Relaxed structures from a DFT study of O at the coincidence interface of Ru(0001) with N-terminated WC-type TaN(0001)

They can include metastable forms and reference structures, such as a clean host or a free molecule. Learned potentials proposed many of the starting structures, and made any amorphous part.

A slab (N52ORu96Ta39), relaxed in r2SCAN with the first 42 atoms held:
188
Lattice="10.8172 0 0 -5.4086 9.368 0 0 0 33.39" pbc="T T F"
Ta 4.583 0.255 13.347
Ta -0.413 1.661 13.347
Ta 8.302 3.828 13.335
Ta 3.303 5.285 13.347
Ta 6.23 6.021 13.335
Ta -1.652 6.719 13.335
Ta 7.492 0.954 13.354
Ta 2.491 2.4 13.387
Ta 5.381 3.136 13.359
Ta 0.409 4.535 13.359
Ta 1.243 7.454 13.354
Ta 4.147 8.16 13.354
Ta -3.725 8.898 13.359
N -2.918 5.523 14.436
N 7.064 2.662 14.49
N -0.89 3.343 14.483
N 4.998 4.857 14.483
N -0.022 6.229 14.49
N 5.84 7.677 14.49
N -2.044 8.369 14.483
N 9.161 0.468 14.593
N 1.214 1.15 14.598
N 4.213 1.919 14.598
N 2.047 4.132 14.598
N 2.891 6.958 14.593
N 0.83 9.143 14.593
Ru 2.39 0.808 16.337
Ru 5.179 0.779 16.27
Ru 7.926 0.835 16.33
Ru -0.256 0.883 16.27
Ru 3.921 3.108 16.337
Ru 1.163 3.284 16.337
Ru 2.551 5.538 16.27
Ru 3.827 7.844 16.33
Ru 1.129 7.889 16.33
Ru 6.608 3.131 16.376
Ru -1.511 3.24 16.385
Ru 5.219 5.446 16.385
Ru -2.918 5.523 16.42
Ru -0.2 5.601 16.376
Ru -4.344 7.837 16.376
Ru -1.644 7.882 16.385
N 9.145 0.488 6.51
N 1.241 1.208 6.515
N 4.154 1.928 6.515
N 7.065 2.649 6.506
N -0.841 3.37 6.507
N 2.074 4.09 6.515
N 4.987 4.812 6.507
N -2.919 5.531 6.499
N -0.006 6.25 6.506
N 2.907 6.973 6.51
N 5.818 7.695 6.506
N -2.087 8.412 6.507
N 0.825 9.133 6.51
Ta 4.567 0.24 7.512
Ta 7.479 0.962 7.509
Ta -0.422 1.685 7.511
Ta 2.49 2.402 7.522
Ta 5.399 3.123 7.511
Ta 8.312 3.844 7.501
Ta 0.411 4.561 7.511
Ta 3.324 5.283 7.512
Ta 6.235 6.008 7.501
Ta -1.67 6.725 7.501
Ta 1.243 7.444 7.509
Ta 4.155 8.17 7.509
Ta -3.749 8.891 7.511
N 9.148 0.476 9.092
N 1.248 1.2 9.099
N 4.152 1.922 9.099
N 7.063 2.636 9.089
N -0.834 3.356 9.09
N 2.074 4.076 9.099
N 4.981 4.8 9.09
N -2.918 5.522 9.081
N 0 6.241 9.089
N 2.905 6.964 9.092
N 5.819 7.689 9.089
N -2.083 8.41 9.09
N 0.828 9.126 9.092
Ta 4.573 0.242 10.469
Ta 7.484 0.958 10.468
Ta -0.419 1.676 10.469
Ta 2.491 2.4 10.486
Ta 5.4 3.123 10.469
Ta 8.315 3.838 10.456
Ta 0.41 4.558 10.469
Ta 3.319 5.282 10.469
Ta 6.233 6.005 10.456
Ta -1.667 6.724 10.456
Ta 1.242 7.445 10.468
Ta 4.155 8.164 10.467
Ta -3.746 8.887 10.469
N -2.918 5.523 11.846
N 9.152 0.469 11.89
N 1.253 1.197 11.896
N 4.152 1.93 11.896
N 7.067 2.638 11.869
N -0.836 3.344 11.866
N 2.067 4.074 11.896
N 4.972 4.81 11.866
N -0.003 6.245 11.869
N 2.897 6.965 11.89
N 5.817 7.686 11.869
N -2.072 8.415 11.866
N 0.832 9.134 11.89
Ru 1.137 1.633 18.405
Ru 3.831 1.611 18.403
Ru 6.527 1.605 18.412
Ru 9.247 1.622 18.406
Ru -0.201 3.958 18.439
Ru 2.505 3.956 18.402
Ru 5.185 3.953 18.44
Ru 1.163 6.295 18.41
Ru 3.846 6.306 18.405
Ru -0.212 8.642 18.406
Ru 2.49 8.646 18.389
Ru -2.923 8.66 18.441
Ru 5.193 8.671 18.413
Ru 7.892 3.961 18.453
Ru -1.562 6.298 18.452
Ru 6.549 6.31 18.453
Ru -0.212 0.846 20.544
Ru 5.187 0.831 20.543
Ru 7.897 0.841 20.532
Ru 2.5 5.519 20.541
Ru 1.139 7.861 20.528
Ru 3.847 7.867 20.528
Ru 2.478 0.84 20.568
Ru -1.567 3.186 20.56
Ru 1.146 3.184 20.564
Ru 3.843 3.17 20.568
Ru 6.55 3.175 20.558
Ru -2.918 5.522 20.574
Ru -0.21 5.529 20.557
Ru 5.2 5.521 20.561
Ru -4.276 7.869 20.563
Ru -1.572 7.862 20.557
Ru 1.136 1.623 22.729
Ru 3.844 1.62 22.71
Ru 6.548 1.614 22.705
Ru 9.248 1.617 22.7
Ru -0.215 3.961 22.699
Ru 2.49 3.962 22.705
Ru 5.19 3.963 22.705
Ru 7.9 3.962 22.709
Ru -1.566 6.306 22.704
Ru 1.14 6.307 22.709
Ru 3.841 6.307 22.696
Ru 6.545 6.305 22.708
Ru -2.916 8.647 22.723
Ru -0.212 8.649 22.696
Ru 2.49 8.648 22.686
Ru 5.187 8.646 22.722
Ru -0.221 0.841 24.838
Ru 2.493 0.844 24.845
Ru 5.19 0.834 24.836
Ru 7.901 0.833 24.837
Ru -1.561 3.18 24.84
Ru 1.136 3.196 24.827
Ru 3.834 3.181 24.841
Ru 6.543 3.18 24.828
Ru -2.917 5.528 24.842
Ru -0.219 5.521 24.84
Ru 2.494 5.521 24.835
Ru 5.188 5.528 24.839
Ru -4.275 7.862 24.843
Ru -1.554 7.859 24.827
Ru 1.137 7.873 24.836
Ru 3.826 7.859 24.821
Ru 1.145 1.57 26.948
Ru 3.884 1.648 26.888
Ru 6.547 1.625 26.88
Ru 9.205 1.644 26.886
Ru -0.214 3.968 26.881
Ru 2.484 3.958 26.883
Ru 5.198 3.957 26.879
Ru 7.892 3.958 26.878
Ru -1.562 6.304 26.879
Ru 1.139 6.306 26.88
Ru 3.843 6.31 26.879
Ru 6.542 6.254 26.882
Ru -0.213 8.645 26.881
Ru 2.489 8.645 26.877
Ru -2.968 8.677 26.939
Ru 5.238 8.67 26.948
O 1.128 0.06 28.304

A slab (N52ORu95Ta39), relaxed in r2SCAN with the first 42 atoms held:
187
Lattice="10.8172 0 0 -5.4086 9.368 0 0 0 33.39" pbc="T T F"
Ta 4.583 0.255 13.347
Ta -0.413 1.661 13.347
Ta 8.302 3.828 13.335
Ta 3.303 5.285 13.347
Ta 6.23 6.021 13.335
Ta -1.652 6.719 13.335
Ta 7.492 0.954 13.354
Ta 2.491 2.4 13.387
Ta 5.381 3.136 13.359
Ta 0.409 4.535 13.359
Ta 1.243 7.454 13.354
Ta 4.147 8.16 13.354
Ta -3.725 8.898 13.359
N -2.918 5.523 14.436
N 7.064 2.662 14.49
N -0.89 3.343 14.483
N 4.998 4.857 14.483
N -0.022 6.229 14.49
N 5.84 7.677 14.49
N -2.044 8.369 14.483
N 9.161 0.468 14.593
N 1.214 1.15 14.598
N 4.213 1.919 14.598
N 2.047 4.132 14.598
N 2.891 6.958 14.593
N 0.83 9.143 14.593
Ru 2.39 0.808 16.337
Ru 5.179 0.779 16.27
Ru 7.926 0.835 16.33
Ru -0.256 0.883 16.27
Ru 3.921 3.108 16.337
Ru 1.163 3.284 16.337
Ru 2.551 5.538 16.27
Ru 3.827 7.844 16.33
Ru 1.129 7.889 16.33
Ru 6.608 3.131 16.376
Ru -1.511 3.24 16.385
Ru 5.219 5.446 16.385
Ru -2.918 5.523 16.42
Ru -0.2 5.601 16.376
Ru -4.344 7.837 16.376
Ru -1.644 7.882 16.385
N 9.145 0.488 6.51
N 1.241 1.208 6.515
N 4.154 1.928 6.515
N 7.065 2.649 6.506
N -0.841 3.37 6.507
N 2.074 4.09 6.515
N 4.987 4.812 6.507
N -2.919 5.531 6.499
N -0.006 6.25 6.506
N 2.907 6.973 6.51
N 5.818 7.695 6.506
N -2.086 8.412 6.507
N 0.825 9.133 6.51
Ta 4.567 0.24 7.512
Ta 7.479 0.962 7.509
Ta -0.422 1.685 7.511
Ta 2.49 2.402 7.522
Ta 5.399 3.123 7.511
Ta 8.312 3.844 7.501
Ta 0.411 4.561 7.511
Ta 3.324 5.283 7.512
Ta 6.235 6.008 7.501
Ta -1.67 6.725 7.501
Ta 1.243 7.444 7.509
Ta 4.155 8.17 7.509
Ta -3.749 8.891 7.511
N 9.148 0.476 9.092
N 1.248 1.2 9.099
N 4.152 1.922 9.1
N 7.064 2.636 9.089
N -0.833 3.356 9.09
N 2.074 4.076 9.099
N 4.981 4.8 9.09
N -2.918 5.522 9.081
N 0 6.241 9.089
N 2.905 6.964 9.092
N 5.819 7.689 9.089
N -2.083 8.41 9.09
N 0.829 9.126 9.092
Ta 4.573 0.242 10.469
Ta 7.484 0.959 10.467
Ta -0.419 1.676 10.469
Ta 2.491 2.4 10.486
Ta 5.4 3.123 10.469
Ta 8.315 3.838 10.456
Ta 0.411 4.558 10.469
Ta 3.319 5.282 10.469
Ta 6.233 6.005 10.456
Ta -1.667 6.724 10.456
Ta 1.243 7.445 10.467
Ta 4.155 8.164 10.467
Ta -3.746 8.887 10.469
N -2.918 5.522 11.846
N 9.152 0.469 11.89
N 1.253 1.197 11.896
N 4.152 1.93 11.896
N 7.067 2.638 11.869
N -0.836 3.344 11.866
N 2.068 4.074 11.896
N 4.972 4.809 11.866
N -0.003 6.244 11.869
N 2.897 6.965 11.89
N 5.817 7.686 11.869
N -2.072 8.415 11.866
N 0.832 9.134 11.89
Ru 1.136 1.635 18.403
Ru 3.831 1.611 18.403
Ru 6.526 1.604 18.413
Ru 9.248 1.62 18.408
Ru -0.201 3.956 18.441
Ru 2.504 3.955 18.404
Ru 5.184 3.953 18.442
Ru 1.161 6.295 18.412
Ru 3.846 6.306 18.405
Ru -0.214 8.642 18.407
Ru 2.49 8.646 18.389
Ru -2.921 8.658 18.44
Ru 5.191 8.67 18.412
Ru 7.892 3.96 18.453
Ru -1.561 6.298 18.453
Ru 6.549 6.31 18.453
Ru -0.22 0.848 20.543
Ru 5.19 0.83 20.544
Ru 7.896 0.837 20.525
Ru 2.499 5.52 20.545
Ru 1.139 7.859 20.532
Ru 3.843 7.865 20.533
Ru 2.481 0.841 20.566
Ru -1.564 3.184 20.553
Ru 1.143 3.189 20.568
Ru 3.844 3.173 20.567
Ru 6.547 3.173 20.554
Ru -2.919 5.525 20.568
Ru -0.209 5.527 20.555
Ru 5.198 5.521 20.555
Ru -4.28 7.86 20.561
Ru -1.569 7.857 20.56
Ru 1.135 1.619 22.699
Ru 3.844 1.618 22.699
Ru 6.55 1.622 22.712
Ru 9.245 1.623 22.71
Ru -0.222 3.959 22.713
Ru 2.489 3.961 22.706
Ru 5.2 3.96 22.712
Ru 7.897 3.958 22.695
Ru -1.569 6.296 22.717
Ru 1.134 6.302 22.704
Ru 3.844 6.302 22.7
Ru 6.548 6.297 22.718
Ru -2.92 8.644 22.693
Ru -0.213 8.647 22.698
Ru 5.19 8.646 22.7
Ru 2.489 8.651 22.691
Ru -0.223 0.842 24.826
Ru 2.488 0.838 24.809
Ru 5.199 0.842 24.828
Ru 1.13 3.181 24.833
Ru 3.847 3.18 24.832
Ru 2.488 5.527 24.83
Ru -4.272 7.858 24.832
Ru -1.57 7.857 24.83
Ru 1.142 7.861 24.831
Ru 3.834 7.86 24.831
Ru 7.896 0.833 24.86
Ru -1.536 3.16 24.854
Ru 6.513 3.16 24.855
Ru -0.213 5.522 24.864
Ru 5.188 5.522 24.863
Ru -2.921 5.556 24.86
O 7.896 3.954 26.077
Ru 6.469 1.509 26.907
Ru 9.329 1.51 26.906
Ru 1.138 1.62 26.868
Ru 3.841 1.618 26.869
Ru -0.083 3.945 26.907
Ru 5.061 3.942 26.906
Ru 2.489 3.961 26.872
Ru 1.137 6.305 26.9
Ru 3.84 6.302 26.899
Ru -1.514 6.426 26.905
Ru 6.491 6.425 26.905
Ru -2.921 8.645 26.865
Ru -0.212 8.643 26.869
Ru 2.489 8.643 26.897
Ru 5.187 8.643 26.87

A slab (N52ORu96Ta39), relaxed in r2SCAN with the first 42 atoms held:
188
Lattice="10.8172 0 0 -5.4086 9.368 0 0 0 33.39" pbc="T T F"
Ta 4.583 0.255 13.347
Ta -0.413 1.661 13.347
Ta 8.302 3.828 13.335
Ta 3.303 5.285 13.347
Ta 6.23 6.021 13.335
Ta -1.652 6.719 13.335
Ta 7.492 0.954 13.354
Ta 2.491 2.4 13.387
Ta 5.381 3.136 13.359
Ta 0.409 4.535 13.359
Ta 1.243 7.454 13.354
Ta 4.147 8.16 13.354
Ta -3.725 8.898 13.359
N -2.918 5.523 14.436
N 7.064 2.662 14.49
N -0.89 3.343 14.483
N 4.998 4.857 14.483
N -0.022 6.229 14.49
N 5.84 7.677 14.49
N -2.044 8.369 14.483
N 9.161 0.468 14.593
N 1.214 1.15 14.598
N 4.213 1.919 14.598
N 2.047 4.132 14.598
N 2.891 6.958 14.593
N 0.83 9.143 14.593
Ru 2.39 0.808 16.337
Ru 5.179 0.779 16.27
Ru 7.926 0.835 16.33
Ru -0.256 0.883 16.27
Ru 3.921 3.108 16.337
Ru 1.163 3.284 16.337
Ru 2.551 5.538 16.27
Ru 3.827 7.844 16.33
Ru 1.129 7.889 16.33
Ru 6.608 3.131 16.376
Ru -1.511 3.24 16.385
Ru 5.219 5.446 16.385
Ru -2.918 5.523 16.42
Ru -0.2 5.601 16.376
Ru -4.344 7.837 16.376
Ru -1.644 7.882 16.385
O 2.094 7.203 5.415
N 2.845 6.989 6.425
N 9.083 0.472 6.496
N 1.243 1.228 6.53
N 4.15 1.938 6.522
N 7.043 2.673 6.499
N -0.869 3.337 6.502
N 2.033 4.111 6.503
N 4.963 4.854 6.503
N -2.916 5.511 6.494
N -0.082 6.184 6.506
N 5.779 7.673 6.503
N -2.118 8.422 6.5
N 0.782 9.219 6.509
Ta 4.534 0.225 7.522
Ta 7.474 0.965 7.483
Ta -0.429 1.642 7.514
Ta 2.502 2.434 7.533
Ta 5.372 3.136 7.507
Ta 8.303 3.84 7.485
Ta 0.398 4.554 7.479
Ta 6.249 6.01 7.488
Ta -1.693 6.763 7.511
Ta 1.176 7.462 7.5
Ta -3.791 8.899 7.52
Ta 3.347 5.23 7.568
Ta 4.203 8.2 7.568
N 2.916 6.96 9.03
N 9.169 0.477 9.101
N 1.243 1.198 9.111
N 4.151 1.919 9.106
N 7.064 2.634 9.082
N -0.833 3.36 9.082
N 2.094 4.065 9.106
N 4.975 4.788 9.098
N -2.925 5.529 9.079
N 0.004 6.268 9.083
N 5.82 7.707 9.102
N -2.078 8.407 9.096
N 0.823 9.099 9.086
Ta 4.574 0.24 10.472
Ta 7.486 0.955 10.46
Ta -0.418 1.681 10.472
Ta 2.49 2.397 10.491
Ta 5.401 3.118 10.47
Ta 8.315 3.84 10.451
Ta 0.413 4.561 10.461
Ta 3.318 5.282 10.471
Ta 6.231 6.005 10.455
Ta -1.667 6.724 10.458
Ta 1.247 7.442 10.461
Ta 4.153 8.165 10.471
Ta -3.746 8.89 10.475
N -2.92 5.521 11.845
N 9.15 0.47 11.89
N 1.251 1.197 11.899
N 4.153 1.93 11.898
N 7.07 2.636 11.866
N -0.837 3.349 11.864
N 2.066 4.076 11.896
N 4.971 4.809 11.866
N -0.001 6.245 11.867
N 2.896 6.965 11.89
N 5.816 7.685 11.87
N -2.069 8.414 11.867
N 0.834 9.132 11.888
Ru 1.137 1.635 18.403
Ru 3.831 1.611 18.403
Ru 6.527 1.604 18.411
Ru 9.248 1.621 18.406
Ru -0.201 3.958 18.439
Ru 2.504 3.956 18.403
Ru 5.185 3.953 18.439
Ru 1.162 6.295 18.411
Ru 3.846 6.306 18.406
Ru -0.213 8.642 18.406
Ru 2.49 8.646 18.39
Ru -2.921 8.659 18.439
Ru 5.191 8.67 18.411
Ru 7.893 3.961 18.452
Ru -1.562 6.298 18.452
Ru 6.549 6.31 18.452
Ru -0.215 0.848 20.541
Ru 5.187 0.832 20.542
Ru 7.897 0.84 20.529
Ru 2.5 5.519 20.542
Ru 1.139 7.861 20.529
Ru 3.846 7.866 20.53
Ru 2.482 0.842 20.565
Ru -1.566 3.186 20.558
Ru 1.146 3.185 20.566
Ru 3.844 3.171 20.565
Ru 6.551 3.175 20.559
Ru -2.918 5.522 20.572
Ru -0.21 5.528 20.559
Ru 5.2 5.52 20.559
Ru -4.276 7.865 20.559
Ru -1.57 7.861 20.558
Ru 1.136 1.619 22.712
Ru 3.843 1.619 22.712
Ru 6.547 1.617 22.706
Ru 9.249 1.616 22.702
Ru -0.213 3.961 22.706
Ru 2.49 3.964 22.712
Ru 5.193 3.961 22.706
Ru 7.898 3.96 22.71
Ru -1.564 6.305 22.711
Ru 1.14 6.307 22.706
Ru 3.839 6.307 22.702
Ru 6.545 6.306 22.71
Ru -2.919 8.647 22.706
Ru -0.211 8.648 22.703
Ru 2.49 8.646 22.693
Ru 5.191 8.647 22.706
Ru -0.217 0.839 24.835
Ru 2.488 0.839 24.841
Ru 5.194 0.839 24.835
Ru 7.898 0.837 24.835
Ru -1.566 3.18 24.837
Ru 1.137 3.181 24.84
Ru 3.84 3.18 24.84
Ru 6.544 3.18 24.839
Ru -2.92 5.523 24.841
Ru -0.214 5.523 24.839
Ru 2.489 5.524 24.835
Ru 5.191 5.522 24.838
Ru -4.273 7.866 24.839
Ru -1.567 7.867 24.838
Ru 1.138 7.866 24.835
Ru 3.839 7.865 24.835
Ru 1.139 1.621 26.887
Ru 3.841 1.621 26.887
Ru 6.548 1.618 26.884
Ru 9.25 1.619 26.884
Ru -0.213 3.963 26.883
Ru 2.489 3.961 26.887
Ru 5.193 3.96 26.883
Ru 7.899 3.96 26.881
Ru -1.565 6.306 26.882
Ru 1.138 6.307 26.884
Ru 3.841 6.305 26.884
Ru 6.544 6.304 26.882
Ru -2.921 8.648 26.884
Ru -0.214 8.647 26.884
Ru 2.489 8.646 26.882
Ru 5.191 8.645 26.884

A slab (N52ORu96Ta39), relaxed in r2SCAN with the first 42 atoms held:
188
Lattice="10.8172 0 0 -5.4086 9.368 0 0 0 33.39" pbc="T T F"
Ta 4.583 0.255 13.347
Ta -0.413 1.661 13.347
Ta 8.302 3.828 13.335
Ta 3.303 5.285 13.347
Ta 6.23 6.021 13.335
Ta -1.652 6.719 13.335
Ta 7.492 0.954 13.354
Ta 2.491 2.4 13.387
Ta 5.381 3.136 13.359
Ta 0.409 4.535 13.359
Ta 1.243 7.454 13.354
Ta 4.147 8.16 13.354
Ta -3.725 8.898 13.359
N -2.918 5.523 14.436
N 7.064 2.662 14.49
N -0.89 3.343 14.483
N 4.998 4.857 14.483
N -0.022 6.229 14.49
N 5.84 7.677 14.49
N -2.044 8.369 14.483
N 9.161 0.468 14.593
N 1.214 1.15 14.598
N 4.213 1.919 14.598
N 2.047 4.132 14.598
N 2.891 6.958 14.593
N 0.83 9.143 14.593
Ru 2.39 0.808 16.337
Ru 5.179 0.779 16.27
Ru 7.926 0.835 16.33
Ru -0.256 0.883 16.27
Ru 3.921 3.108 16.337
Ru 1.163 3.284 16.337
Ru 2.551 5.538 16.27
Ru 3.827 7.844 16.33
Ru 1.129 7.889 16.33
Ru 6.608 3.131 16.376
Ru -1.511 3.24 16.385
Ru 5.219 5.446 16.385
Ru -2.918 5.523 16.42
Ru -0.2 5.601 16.376
Ru -4.344 7.837 16.376
Ru -1.644 7.882 16.385
O 6.225 6.009 3.86
Ta 6.24 6.003 5.582
N 4.938 4.742 6.389
N -2.825 5.494 6.369
N 5.808 7.761 6.391
N 7.036 2.684 6.52
N 0.001 6.264 6.546
N 2.967 6.972 6.526
N -2.101 8.347 6.522
N 9.131 0.46 6.551
N 1.268 1.145 6.566
N 4.189 1.904 6.556
N -0.883 3.372 6.557
N 2.116 4.123 6.567
N 0.834 9.125 6.551
Ta 4.529 0.212 7.508
Ta 7.489 1.006 7.502
Ta 5.356 3.17 7.526
Ta 8.304 3.899 7.523
Ta 3.397 5.261 7.536
Ta -1.69 6.652 7.502
Ta 1.286 7.417 7.502
Ta 4.235 8.179 7.518
Ta -3.791 8.847 7.544
Ta -0.4 1.719 7.557
Ta 2.456 2.394 7.566
Ta 0.444 4.525 7.558
N 9.146 0.506 9.109
N 1.24 1.231 9.137
N 4.13 1.905 9.117
N 7.07 2.635 9.089
N -0.8 3.346 9.127
N 2.052 4.051 9.137
N 4.882 4.702 9.108
N -2.776 5.484 9.092
N 0.03 6.229 9.104
N 2.903 6.958 9.093
N 5.783 7.828 9.108
N -2.086 8.421 9.092
N 0.829 9.125 9.097
Ta 6.234 6.005 10.325
Ta 4.574 0.238 10.476
Ta 7.482 0.96 10.473
Ta -0.421 1.683 10.494
Ta 2.487 2.393 10.511
Ta 5.388 3.117 10.471
Ta 8.327 3.842 10.46
Ta 0.419 4.556 10.494
Ta 3.317 5.269 10.475
Ta -1.656 6.716 10.454
Ta 1.246 7.446 10.474
Ta 4.157 8.177 10.468
Ta -3.755 8.895 10.477
N -2.929 5.529 11.827
N 9.147 0.468 11.899
N 1.251 1.193 11.911
N 4.157 1.926 11.905
N 7.066 2.636 11.878
N -0.839 3.347 11.882
N 2.072 4.073 11.911
N 4.982 4.814 11.851
N -0.002 6.25 11.878
N 2.897 6.966 11.899
N 5.817 7.674 11.854
N -2.069 8.415 11.875
N 0.833 9.133 11.893
Ru 1.137 1.634 18.403
Ru 3.831 1.611 18.403
Ru 6.528 1.604 18.411
Ru 9.247 1.621 18.406
Ru -0.201 3.958 18.44
Ru 2.504 3.956 18.403
Ru 5.185 3.953 18.44
Ru 1.162 6.295 18.411
Ru 3.846 6.306 18.406
Ru -0.213 8.642 18.406
Ru 2.49 8.646 18.39
Ru -2.921 8.659 18.439
Ru 5.191 8.67 18.411
Ru 7.893 3.961 18.453
Ru -1.561 6.298 18.452
Ru 6.549 6.31 18.452
Ru -0.215 0.848 20.541
Ru 5.187 0.832 20.542
Ru 7.897 0.84 20.529
Ru 2.5 5.519 20.542
Ru 1.139 7.861 20.529
Ru 3.846 7.866 20.53
Ru 2.482 0.842 20.565
Ru -1.566 3.186 20.558
Ru 1.146 3.185 20.566
Ru 3.843 3.171 20.565
Ru 6.55 3.175 20.559
Ru -2.918 5.523 20.572
Ru -0.21 5.528 20.559
Ru 5.2 5.52 20.559
Ru -4.276 7.865 20.559
Ru -1.57 7.861 20.558
Ru 1.136 1.619 22.712
Ru 3.843 1.619 22.712
Ru 6.547 1.617 22.706
Ru 9.249 1.616 22.703
Ru -0.213 3.961 22.706
Ru 2.49 3.964 22.712
Ru 5.193 3.961 22.706
Ru 7.898 3.96 22.71
Ru -1.564 6.305 22.711
Ru 1.14 6.307 22.706
Ru 3.839 6.307 22.702
Ru 6.545 6.306 22.71
Ru -2.919 8.647 22.706
Ru -0.211 8.648 22.703
Ru 2.49 8.646 22.693
Ru 5.191 8.647 22.706
Ru -0.217 0.839 24.835
Ru 2.488 0.839 24.841
Ru 5.194 0.839 24.835
Ru 7.898 0.837 24.835
Ru -1.567 3.18 24.838
Ru 1.137 3.181 24.84
Ru 3.84 3.18 24.841
Ru 6.544 3.18 24.839
Ru -2.92 5.523 24.841
Ru -0.214 5.523 24.839
Ru 2.488 5.524 24.835
Ru 5.191 5.522 24.838
Ru -4.273 7.866 24.839
Ru -1.568 7.867 24.838
Ru 1.138 7.867 24.835
Ru 3.839 7.865 24.835
Ru 1.139 1.621 26.887
Ru 3.84 1.621 26.887
Ru 6.548 1.618 26.884
Ru 9.25 1.619 26.884
Ru -0.213 3.963 26.884
Ru 2.489 3.961 26.887
Ru 5.193 3.96 26.883
Ru 7.899 3.96 26.881
Ru -1.565 6.306 26.882
Ru 1.138 6.307 26.884
Ru 3.841 6.305 26.884
Ru 6.544 6.304 26.882
Ru -2.921 8.648 26.884
Ru -0.214 8.647 26.884
Ru 2.489 8.646 26.882
Ru 5.191 8.645 26.884
